Relaxed surfaces of Y2O2Se (P-3m1)

Miller indices refer to the conventional cell with roughly a = 3.8 Å, c = 6.8 Å. A slab's termination, or an adsorbate's site, needn't be the most stable one. Unless it was free, the lattice is the bulk crystal's, which may come from another functional.

A (0001) slab (6 O, 3 Se and 6 Y atoms), relaxed in r2SCAN+rVV10 with the first 7 atoms held:
15
Lattice="3.8202 0 0 -1.9101 3.3084 0 0 0 33.9739" pbc="T T F"
O 1.91 1.103 12.732
O 0 2.206 14.446
Y 1.91 1.103 15.013
Se 0 0 16.987
Y 0 2.206 18.961
O 1.91 1.103 19.528
O 0 2.206 21.242
O 0 2.206 7.65
Y 1.91 1.103 8.22
Se 0 0 10.194
Y 0 2.206 12.171
Y 1.91 1.103 21.803
Se 0 0 23.78
Y 0 2.206 25.754
O 1.91 1.103 26.324
